Relaxed crystal structures

Na2NbVN4 (P4mm), relaxed in r2SCAN:
{"group": "P4mm", "cell": {"a": 3.795, "c": 7.709}, "sites": [["Na", "1a", 0, 0, 0.89], ["Na", "1b", 0.5, 0.5, 0.1521], ["V", "1a", 0, 0, 0.4108], ["Nb", "1b", 0.5, 0.5, 0.6045], ["N", "1a", 0, 0, 0.2011], ["N", "1b", 0.5, 0.5, 0.8369], ["N", "2c", 0.5, 0, 0.4959]]}

Li2AuVS4 (P-42m), relaxed in r2SCAN:
{"group": "P-42m", "cell": {"a": 6.002, "c": 5.621}, "sites": [["V", "1a", 0, 0, 0], ["Au", "1c", 0, 0, 0.5], ["Li", "2e", 0.5, 0, 0], ["S", "4n", 0.2175, 0.2175, 0.2073]]}
